Relaxed surfaces of Pt7Cu2 (P-31m)

Miller indices refer to the conventional cell with roughly a = 4.8 Å, c = 6.8 Å. A slab's termination, or an adsorbate's site, needn't be the most stable one. Unless it was free, the lattice is the bulk crystal's, which may come from another functional.

A (0001) slab (4 Cu and 14 Pt atoms), relaxed in RPBE:
18
Lattice="4.8051 0 0 -2.4026 4.1614 0 0 0 25.5216" pbc="T T F"
Pt 3.19 0 7.131
Pt 0.808 1.399 7.131
Pt -1.595 2.762 7.131
Pt 0 0 9.347
Cu 2.403 1.387 9.352
Cu 0 2.774 9.352
Pt 1.613 0 11.563
Pt -0.806 1.397 11.563
Pt 1.596 2.765 11.563
Pt 3.192 0 13.959
Pt 0.806 1.397 13.959
Pt -1.596 2.765 13.959
Pt 0 0 16.175
Cu 2.403 1.387 16.17
Cu 0 2.774 16.17
Pt 1.615 0 18.39
Pt -0.808 1.399 18.39
Pt 1.595 2.762 18.39

A (0001) slab with H added as an adsorbate (12 Cu, 1 H and 42 Pt atoms), relaxed in RPBE with the first 36 atoms held:
55
Lattice="0 8.3227 0 -7.2077 4.1614 0 0 0 25.5216" pbc="T T F"
Pt -1.595 2.762 5.881
Pt -4.018 4.161 5.881
Pt -6.4 5.56 5.881
Pt -1.595 5.56 5.881
Pt -3.997 6.924 5.881
Pt -6.42 8.323 5.881
Pt -1.615 8.323 5.881
Pt -3.997 9.722 5.881
Pt -6.4 11.085 5.881
Pt 0 0 8.097
Cu -2.403 1.387 8.102
Cu -4.805 2.774 8.102
Cu 0 2.774 8.102
Pt -2.403 4.161 8.097
Cu -4.805 5.548 8.102
Cu 0 5.548 8.102
Cu -2.403 6.936 8.102
Pt -4.805 8.323 8.097
Pt -0.806 1.397 10.313
Pt -3.209 2.765 10.313
Pt -5.595 4.161 10.313
Pt -0.79 4.161 10.313
Pt -3.209 5.558 10.313
Pt -5.612 6.926 10.313
Pt -0.806 6.926 10.313
Pt -3.192 8.323 10.313
Pt -5.612 9.719 10.313
Pt -1.596 2.765 12.709
Pt -4.015 4.161 12.709
Pt -6.401 5.558 12.709
Pt -1.596 5.558 12.709
Pt -3.999 6.926 12.709
Pt -6.418 8.323 12.709
Pt -1.613 8.323 12.709
Pt -3.999 9.719 12.709
Pt -6.401 11.087 12.709
Cu -2.397 1.392 14.926
Cu -4.795 2.783 14.941
Pt -7.199 4.163 14.919
Pt -2.402 4.163 14.935
Cu -4.795 5.542 14.941
Cu -7.201 6.936 14.919
Cu -2.397 6.934 14.926
Pt -4.799 8.324 14.92
Cu -7.201 9.712 14.919
Pt -0.788 1.4 17.135
Pt -0.763 4.164 17.133
Pt -5.6 6.941 17.141
Pt -0.788 6.929 17.134
Pt -3.18 8.326 17.14
Pt -5.6 9.71 17.141
Pt -3.169 2.734 17.19
Pt -5.619 4.164 17.181
Pt -3.168 5.595 17.189
H -3.997 4.164 18.05

A (0001) slab with H added as an adsorbate (12 Cu, 1 H and 42 Pt atoms), relaxed in RPBE with the first 36 atoms held:
55
Lattice="0 8.3227 0 -7.2077 4.1614 0 0 0 25.5216" pbc="T T F"
Pt -1.595 2.762 5.881
Pt -4.018 4.161 5.881
Pt -6.4 5.56 5.881
Pt -1.595 5.56 5.881
Pt -3.997 6.924 5.881
Pt -6.42 8.323 5.881
Pt -1.615 8.323 5.881
Pt -3.997 9.722 5.881
Pt -6.4 11.085 5.881
Pt 0 0 8.097
Cu -2.403 1.387 8.102
Cu -4.805 2.774 8.102
Cu 0 2.774 8.102
Pt -2.403 4.161 8.097
Cu -4.805 5.548 8.102
Cu 0 5.548 8.102
Cu -2.403 6.936 8.102
Pt -4.805 8.323 8.097
Pt -0.806 1.397 10.313
Pt -3.209 2.765 10.313
Pt -5.595 4.161 10.313
Pt -0.79 4.161 10.313
Pt -3.209 5.558 10.313
Pt -5.612 6.926 10.313
Pt -0.806 6.926 10.313
Pt -3.192 8.323 10.313
Pt -5.612 9.719 10.313
Pt -1.596 2.765 12.709
Pt -4.015 4.161 12.709
Pt -6.401 5.558 12.709
Pt -1.596 5.558 12.709
Pt -3.999 6.926 12.709
Pt -6.418 8.323 12.709
Pt -1.613 8.323 12.709
Pt -3.999 9.719 12.709
Pt -6.401 11.087 12.709
Pt 0 0 14.941
Cu -2.398 1.386 14.93
Cu -4.808 2.778 14.93
Cu -0.002 2.77 14.93
Pt -2.403 4.161 14.925
Cu -4.808 5.544 14.93
Cu -0.002 5.553 14.93
Cu -2.398 6.936 14.93
Pt -4.805 8.323 14.915
Pt -3.21 2.763 17.148
Pt -0.788 4.161 17.148
Pt -3.21 5.559 17.148
Pt -5.604 6.938 17.14
Pt -3.207 8.323 17.14
Pt -5.604 9.707 17.14
Pt -0.824 1.427 17.191
Pt -5.56 4.161 17.191
Pt -0.824 6.896 17.191
H 0 0 18.037

A (0001) slab with H added as an adsorbate (12 Cu, 1 H and 42 Pt atoms), relaxed in RPBE with the first 36 atoms held:
55
Lattice="0 8.3227 0 -7.2077 4.1614 0 0 0 25.5216" pbc="T T F"
Pt -1.595 2.762 5.881
Pt -4.018 4.161 5.881
Pt -6.4 5.56 5.881
Pt -1.595 5.56 5.881
Pt -3.997 6.924 5.881
Pt -6.42 8.323 5.881
Pt -1.615 8.323 5.881
Pt -3.997 9.722 5.881
Pt -6.4 11.085 5.881
Pt 0 0 8.097
Cu -2.403 1.387 8.102
Cu -4.805 2.774 8.102
Cu 0 2.774 8.102
Pt -2.403 4.161 8.097
Cu -4.805 5.548 8.102
Cu 0 5.548 8.102
Cu -2.403 6.936 8.102
Pt -4.805 8.323 8.097
Pt -0.806 1.397 10.313
Pt -3.209 2.765 10.313
Pt -5.595 4.161 10.313
Pt -0.79 4.161 10.313
Pt -3.209 5.558 10.313
Pt -5.612 6.926 10.313
Pt -0.806 6.926 10.313
Pt -3.192 8.323 10.313
Pt -5.612 9.719 10.313
Pt -1.596 2.765 12.709
Pt -4.015 4.161 12.709
Pt -6.401 5.558 12.709
Pt -1.596 5.558 12.709
Pt -3.999 6.926 12.709
Pt -6.418 8.323 12.709
Pt -1.613 8.323 12.709
Pt -3.999 9.719 12.709
Pt -6.401 11.087 12.709
Cu -2.379 1.381 14.921
Cu -4.794 2.78 14.933
Pt -7.145 4.161 14.945
Pt -2.396 4.161 14.923
Cu -4.794 5.543 14.933
Cu -7.195 6.933 14.92
Cu -2.379 6.941 14.921
Pt -4.795 8.323 14.921
Cu -7.195 9.713 14.92
Pt -0.786 1.396 17.132
Pt -3.179 2.759 17.141
Pt -0.769 4.161 17.128
Pt -3.179 5.564 17.141
Pt -5.589 6.932 17.138
Pt -0.786 6.926 17.132
Pt -3.171 8.323 17.131
Pt -5.589 9.714 17.138
Pt -5.577 4.161 17.273
H -5.198 4.161 18.787

A (0001) slab with O added as an adsorbate (12 Cu, 1 O and 42 Pt atoms), relaxed in r2SCAN with the first 27 atoms held:
55
Lattice="0 8.204 0 -7.1049 4.102 0 0 0 25.3378" pbc="T T F"
Pt -1.57 2.72 5.885
Pt -3.964 4.102 5.885
Pt -6.307 5.484 5.885
Pt -1.57 5.484 5.885
Pt -3.939 6.822 5.885
Pt -6.333 8.204 5.885
Pt -1.596 8.204 5.885
Pt -3.939 9.586 5.885
Pt -6.307 10.924 5.885
Pt 0 0 8.058
Cu -2.368 1.367 8.062
Cu -4.737 2.735 8.062
Cu 0 2.735 8.062
Pt -2.368 4.102 8.058
Cu -4.737 5.469 8.062
Cu 0 5.469 8.062
Cu -2.368 6.837 8.062
Pt -4.737 8.204 8.058
Pt -0.796 1.379 10.233
Pt -3.165 2.723 10.233
Pt -5.512 4.102 10.233
Pt -0.775 4.102 10.233
Pt -3.165 5.481 10.233
Pt -5.533 6.825 10.233
Pt -0.796 6.825 10.233
Pt -3.144 8.204 10.233
Pt -5.533 9.583 10.233
Pt -1.566 2.721 12.613
Pt -3.954 4.102 12.618
Pt -6.305 5.479 12.612
Pt -1.566 5.483 12.613
Pt -3.933 6.819 12.606
Pt -6.327 8.204 12.595
Pt -1.597 8.204 12.619
Pt -3.933 9.589 12.606
Pt -6.305 10.93 12.612
Cu -2.372 1.392 14.802
Cu -4.697 2.737 14.811
Pt -7.065 4.102 14.792
Pt -2.366 4.102 14.814
Cu -4.697 5.467 14.811
Cu -7.087 6.842 14.769
Cu -2.372 6.812 14.802
Pt -4.724 8.204 14.766
Cu -7.087 9.566 14.769
Pt -0.778 1.385 16.931
Pt -0.778 6.819 16.931
Pt -3.123 8.204 16.949
Pt -5.582 4.102 16.987
Pt -0.724 4.102 16.959
Pt -5.511 6.848 16.958
Pt -5.511 9.56 16.958
Pt -3.071 2.648 17.116
Pt -3.071 5.556 17.116
O -3.988 4.102 18.194

A (0001) slab with O added as an adsorbate (12 Cu, 1 O and 42 Pt atoms), relaxed in r2SCAN with the first 27 atoms held:
55
Lattice="0 8.204 0 -7.1049 4.102 0 0 0 25.3378" pbc="T T F"
Pt -1.57 2.72 5.885
Pt -3.964 4.102 5.885
Pt -6.307 5.484 5.885
Pt -1.57 5.484 5.885
Pt -3.939 6.822 5.885
Pt -6.333 8.204 5.885
Pt -1.596 8.204 5.885
Pt -3.939 9.586 5.885
Pt -6.307 10.924 5.885
Pt 0 0 8.058
Cu -2.368 1.367 8.062
Cu -4.737 2.735 8.062
Cu 0 2.735 8.062
Pt -2.368 4.102 8.058
Cu -4.737 5.469 8.062
Cu 0 5.469 8.062
Cu -2.368 6.837 8.062
Pt -4.737 8.204 8.058
Pt -0.796 1.379 10.233
Pt -3.165 2.723 10.233
Pt -5.512 4.102 10.233
Pt -0.775 4.102 10.233
Pt -3.165 5.481 10.233
Pt -5.533 6.825 10.233
Pt -0.796 6.825 10.233
Pt -3.144 8.204 10.233
Pt -5.533 9.583 10.233
Pt -1.573 2.723 12.616
Pt -3.958 4.101 12.604
Pt -6.311 5.479 12.604
Pt -1.573 5.482 12.618
Pt -3.941 6.828 12.604
Pt -6.329 8.203 12.618
Pt -1.592 8.204 12.616
Pt -3.94 9.583 12.616
Pt -6.308 10.927 12.618
Pt -0.002 0.041 14.8
Cu -2.368 1.367 14.815
Cu -0.017 2.733 14.793
Pt -2.403 4.08 14.8
Cu -4.737 5.469 14.762
Cu 0 5.469 14.769
Cu -2.361 6.853 14.793
Pt -4.7 8.185 14.8
Cu -4.726 10.925 14.793
Pt -5.495 4.09 16.946
Pt -3.163 5.502 16.946
Pt -5.552 6.816 16.946
Pt -0.768 4.122 16.953
Pt -0.783 6.808 16.953
Pt -5.554 9.58 16.953
Pt -0.723 1.346 17.079
Pt -3.172 2.803 17.079
Pt -3.21 8.157 17.079
O -2.368 1.367 18.263

A (0001) slab with CO added as an adsorbate (1 C, 12 Cu, 1 O and 42 Pt atoms), relaxed in r2SCAN with the first 27 atoms held:
56
Lattice="0 8.204 0 -7.1049 4.102 0 0 0 25.3378" pbc="T T F"
Pt -1.57 2.72 5.885
Pt -3.964 4.102 5.885
Pt -6.307 5.484 5.885
Pt -1.57 5.484 5.885
Pt -3.939 6.822 5.885
Pt -6.333 8.204 5.885
Pt -1.596 8.204 5.885
Pt -3.939 9.586 5.885
Pt -6.307 10.924 5.885
Pt 0 0 8.058
Cu -2.368 1.367 8.062
Cu -4.737 2.735 8.062
Cu 0 2.735 8.062
Pt -2.368 4.102 8.058
Cu -4.737 5.469 8.062
Cu 0 5.469 8.062
Cu -2.368 6.837 8.062
Pt -4.737 8.204 8.058
Pt -0.796 1.379 10.233
Pt -3.165 2.723 10.233
Pt -5.512 4.102 10.233
Pt -0.775 4.102 10.233
Pt -3.165 5.481 10.233
Pt -5.533 6.825 10.233
Pt -0.796 6.825 10.233
Pt -3.144 8.204 10.233
Pt -5.533 9.583 10.233
Pt -1.571 2.718 12.619
Pt -3.959 4.104 12.614
Pt -6.308 5.479 12.614
Pt -1.571 5.491 12.602
Pt -3.943 6.826 12.614
Pt -6.338 8.2 12.602
Pt -1.597 8.206 12.619
Pt -3.937 9.586 12.619
Pt -6.301 10.921 12.602
Pt -0.007 0.011 14.79
Cu -2.368 1.367 14.832
Cu -4.728 2.734 14.795
Cu -0.004 2.728 14.795
Pt -2.374 4.09 14.79
Cu -4.736 5.47 14.788
Cu 0 5.469 14.764
Cu -2.372 6.844 14.795
Pt -4.723 8.205 14.79
Pt -5.515 4.097 16.964
Pt -0.768 4.121 16.954
Pt -3.158 5.482 16.965
Pt -5.536 6.83 16.964
Pt -0.783 6.809 16.954
Pt -5.553 9.581 16.954
Pt -0.758 1.379 17.072
Pt -3.182 2.756 17.071
Pt -3.164 8.172 17.072
C -2.366 1.366 18.409
O -2.366 1.367 19.586

A (0001) slab with CO added as an adsorbate (1 C, 12 Cu, 1 O and 42 Pt atoms), relaxed in r2SCAN with the first 27 atoms held:
56
Lattice="0 8.204 0 -7.1049 4.102 0 0 0 25.3378" pbc="T T F"
Pt -1.57 2.72 5.885
Pt -3.964 4.102 5.885
Pt -6.307 5.484 5.885
Pt -1.57 5.484 5.885
Pt -3.939 6.822 5.885
Pt -6.333 8.204 5.885
Pt -1.596 8.204 5.885
Pt -3.939 9.586 5.885
Pt -6.307 10.924 5.885
Pt 0 0 8.058
Cu -2.368 1.367 8.062
Cu -4.737 2.735 8.062
Cu 0 2.735 8.062
Pt -2.368 4.102 8.058
Cu -4.737 5.469 8.062
Cu 0 5.469 8.062
Cu -2.368 6.837 8.062
Pt -4.737 8.204 8.058
Pt -0.796 1.379 10.233
Pt -3.165 2.723 10.233
Pt -5.512 4.102 10.233
Pt -0.775 4.102 10.233
Pt -3.165 5.481 10.233
Pt -5.533 6.825 10.233
Pt -0.796 6.825 10.233
Pt -3.144 8.204 10.233
Pt -5.533 9.583 10.233
Pt -1.568 2.718 12.611
Pt -3.967 4.103 12.611
Pt -6.309 5.481 12.622
Pt -1.574 5.478 12.606
Pt -3.942 6.825 12.613
Pt -6.328 8.203 12.613
Pt -1.597 8.202 12.608
Pt -3.934 9.594 12.6
Pt -6.309 10.922 12.608
Cu -0.002 2.713 14.815
Pt -2.376 4.089 14.778
Cu -4.754 5.457 14.815
Cu -0.002 5.458 14.78
Cu -2.377 6.829 14.78
Pt -4.751 8.179 14.792
Pt -0.001 8.202 14.801
Cu -2.371 9.559 14.795
Cu -4.747 10.93 14.795
Pt -3.171 2.711 16.974
Pt -0.802 4.103 16.965
Pt -3.15 5.459 16.965
Pt -0.815 6.793 16.956
Pt -3.154 8.186 16.963
Pt -5.544 9.566 16.963
Pt -0.843 1.351 17.069
Pt -5.514 4.047 17.069
Pt -5.525 6.839 17.06
C -6.288 5.516 18.408
O -6.326 5.451 19.581

A (0001) slab with CO added as an adsorbate (1 C, 12 Cu, 1 O and 42 Pt atoms), relaxed in r2SCAN with the first 27 atoms held:
56
Lattice="0 8.204 0 -7.1049 4.102 0 0 0 25.3378" pbc="T T F"
Pt -1.57 2.72 5.885
Pt -3.964 4.102 5.885
Pt -6.307 5.484 5.885
Pt -1.57 5.484 5.885
Pt -3.939 6.822 5.885
Pt -6.333 8.204 5.885
Pt -1.596 8.204 5.885
Pt -3.939 9.586 5.885
Pt -6.307 10.924 5.885
Pt 0 0 8.058
Cu -2.368 1.367 8.062
Cu -4.737 2.735 8.062
Cu 0 2.735 8.062
Pt -2.368 4.102 8.058
Cu -4.737 5.469 8.062
Cu 0 5.469 8.062
Cu -2.368 6.837 8.062
Pt -4.737 8.204 8.058
Pt -0.796 1.379 10.233
Pt -3.165 2.723 10.233
Pt -5.512 4.102 10.233
Pt -0.775 4.102 10.233
Pt -3.165 5.481 10.233
Pt -5.533 6.825 10.233
Pt -0.796 6.825 10.233
Pt -3.144 8.204 10.233
Pt -5.533 9.583 10.233
Pt -1.566 2.715 12.602
Pt -3.96 4.099 12.621
Pt -6.307 5.477 12.619
Pt -1.569 5.478 12.613
Pt -3.936 6.815 12.612
Pt -6.326 8.201 12.608
Pt -1.6 8.199 12.603
Pt -3.937 9.586 12.608
Pt -6.311 10.927 12.615
Cu -2.35 1.358 14.771
Cu -4.731 2.745 14.799
Pt -7.061 4.092 14.805
Pt -2.373 4.122 14.796
Cu -4.721 5.463 14.819
Cu -7.104 6.831 14.778
Cu -2.363 6.827 14.8
Pt -4.726 8.202 14.775
Cu -7.099 9.568 14.783
Pt -0.795 1.373 16.953
Pt -3.135 2.678 16.951
Pt -0.771 4.093 16.958
Pt -0.797 6.818 16.962
Pt -5.549 6.864 16.963
Pt -3.141 8.199 16.962
Pt -5.526 9.576 16.956
Pt -5.531 4.099 17.096
Pt -3.132 5.484 17.122
C -4.35 4.737 18.567
O -4.3 4.743 19.731

A (0001) slab with CO added as an adsorbate (1 C, 12 Cu, 1 O and 42 Pt atoms), relaxed in r2SCAN with the first 27 atoms held:
56
Lattice="0 8.204 0 -7.1049 4.102 0 0 0 25.3378" pbc="T T F"
Pt -1.57 2.72 5.885
Pt -3.964 4.102 5.885
Pt -6.307 5.484 5.885
Pt -1.57 5.484 5.885
Pt -3.939 6.822 5.885
Pt -6.333 8.204 5.885
Pt -1.596 8.204 5.885
Pt -3.939 9.586 5.885
Pt -6.307 10.924 5.885
Pt 0 0 8.058
Cu -2.368 1.367 8.062
Cu -4.737 2.735 8.062
Cu 0 2.735 8.062
Pt -2.368 4.102 8.058
Cu -4.737 5.469 8.062
Cu 0 5.469 8.062
Cu -2.368 6.837 8.062
Pt -4.737 8.204 8.058
Pt -0.796 1.379 10.233
Pt -3.165 2.723 10.233
Pt -5.512 4.102 10.233
Pt -0.775 4.102 10.233
Pt -3.165 5.481 10.233
Pt -5.533 6.825 10.233
Pt -0.796 6.825 10.233
Pt -3.144 8.204 10.233
Pt -5.533 9.583 10.233
Pt -1.561 2.72 12.608
Pt -3.954 4.102 12.603
Pt -6.302 5.478 12.623
Pt -1.561 5.484 12.608
Pt -3.925 6.823 12.608
Pt -6.319 8.204 12.605
Pt -1.573 8.204 12.622
Pt -3.925 9.585 12.608
Pt -6.302 10.93 12.623
Cu -4.725 2.738 14.798
Cu -0.005 2.734 14.781
Pt -6.999 4.102 14.848
Pt -2.375 4.102 14.775
Cu -4.725 5.466 14.799
Cu -0.005 5.47 14.781
Cu -2.351 6.85 14.776
Pt -4.736 8.204 14.77
Cu -2.351 9.558 14.776
Pt -5.566 6.848 16.947
Pt -5.566 9.56 16.947
Pt -0.853 1.394 16.954
Pt -3.181 2.712 16.951
Pt -0.812 4.102 16.956
Pt -3.181 5.492 16.951
Pt -0.853 6.81 16.954
Pt -3.178 8.204 16.955
Pt -5.604 4.102 17.164
C -5.187 4.103 18.968
O -4.996 4.103 20.093

A (0001) slab with C added as an adsorbate (1 C, 12 Cu and 42 Pt atoms), relaxed in r2SCAN with the first 27 atoms held:
55
Lattice="0 8.204 0 -7.1049 4.102 0 0 0 25.3378" pbc="T T F"
Pt -1.57 2.72 5.885
Pt -3.964 4.102 5.885
Pt -6.307 5.484 5.885
Pt -1.57 5.484 5.885
Pt -3.939 6.822 5.885
Pt -6.333 8.204 5.885
Pt -1.596 8.204 5.885
Pt -3.939 9.586 5.885
Pt -6.307 10.924 5.885
Pt 0 0 8.058
Cu -2.368 1.367 8.062
Cu -4.737 2.735 8.062
Cu 0 2.735 8.062
Pt -2.368 4.102 8.058
Cu -4.737 5.469 8.062
Cu 0 5.469 8.062
Cu -2.368 6.837 8.062
Pt -4.737 8.204 8.058
Pt -0.796 1.379 10.233
Pt -3.165 2.723 10.233
Pt -5.512 4.102 10.233
Pt -0.775 4.102 10.233
Pt -3.165 5.481 10.233
Pt -5.533 6.825 10.233
Pt -0.796 6.825 10.233
Pt -3.144 8.204 10.233
Pt -5.533 9.583 10.233
Pt -1.569 2.723 12.611
Pt -3.96 4.103 12.613
Pt -6.308 5.48 12.613
Pt -1.572 5.482 12.608
Pt -3.941 6.825 12.613
Pt -6.33 8.203 12.608
Pt -1.594 8.202 12.611
Pt -3.941 9.586 12.611
Pt -6.308 10.926 12.608
Pt -0.013 0.029 14.797
Cu -2.368 1.367 14.796
Cu -0.002 2.738 14.798
Pt -2.387 4.076 14.797
Cu -4.737 5.469 14.797
Cu 0 5.469 14.761
Cu -2.364 6.837 14.798
Pt -4.705 8.201 14.797
Cu -4.739 10.935 14.798
Pt -5.514 4.095 16.984
Pt -0.76 4.13 16.953
Pt -3.157 5.483 16.984
Pt -5.538 6.83 16.984
Pt -0.78 6.797 16.953
Pt -5.565 9.583 16.953
Pt -0.72 1.363 17.071
Pt -3.189 2.797 17.071
Pt -3.196 8.146 17.071
C -2.368 1.367 18.041

A (0001) slab with C added as an adsorbate (1 C, 12 Cu and 42 Pt atoms), relaxed in r2SCAN with the first 27 atoms held:
55
Lattice="0 8.204 0 -7.1049 4.102 0 0 0 25.3378" pbc="T T F"
Pt -1.57 2.72 5.885
Pt -3.964 4.102 5.885
Pt -6.307 5.484 5.885
Pt -1.57 5.484 5.885
Pt -3.939 6.822 5.885
Pt -6.333 8.204 5.885
Pt -1.596 8.204 5.885
Pt -3.939 9.586 5.885
Pt -6.307 10.924 5.885
Pt 0 0 8.058
Cu -2.368 1.367 8.062
Cu -4.737 2.735 8.062
Cu 0 2.735 8.062
Pt -2.368 4.102 8.058
Cu -4.737 5.469 8.062
Cu 0 5.469 8.062
Cu -2.368 6.837 8.062
Pt -4.737 8.204 8.058
Pt -0.796 1.379 10.233
Pt -3.165 2.723 10.233
Pt -5.512 4.102 10.233
Pt -0.775 4.102 10.233
Pt -3.165 5.481 10.233
Pt -5.533 6.825 10.233
Pt -0.796 6.825 10.233
Pt -3.144 8.204 10.233
Pt -5.533 9.583 10.233
Pt -1.575 2.709 12.609
Pt -3.971 4.093 12.609
Pt -6.314 5.471 12.62
Pt -1.576 5.474 12.603
Pt -3.947 6.815 12.616
Pt -6.334 8.193 12.616
Pt -1.604 8.196 12.604
Pt -3.944 9.577 12.616
Pt -6.31 10.913 12.604
Pt 0 0 14.793
Cu -0.008 2.71 14.814
Pt -2.375 4.091 14.773
Cu -4.754 5.45 14.814
Cu -2.378 6.838 14.776
Pt -4.759 8.165 14.804
Cu -7.099 9.563 14.776
Cu -2.363 9.564 14.802
Cu -4.746 10.94 14.802
Pt -0.808 6.804 16.945
Pt -3.157 2.735 16.985
Pt -0.795 4.135 16.955
Pt -3.127 5.481 16.955
Pt -3.135 8.213 16.973
Pt -5.53 9.595 16.973
Pt -0.863 1.37 17.105
Pt -5.487 4.039 17.105
Pt -5.475 6.925 17.097
C -6.296 5.504 18.037
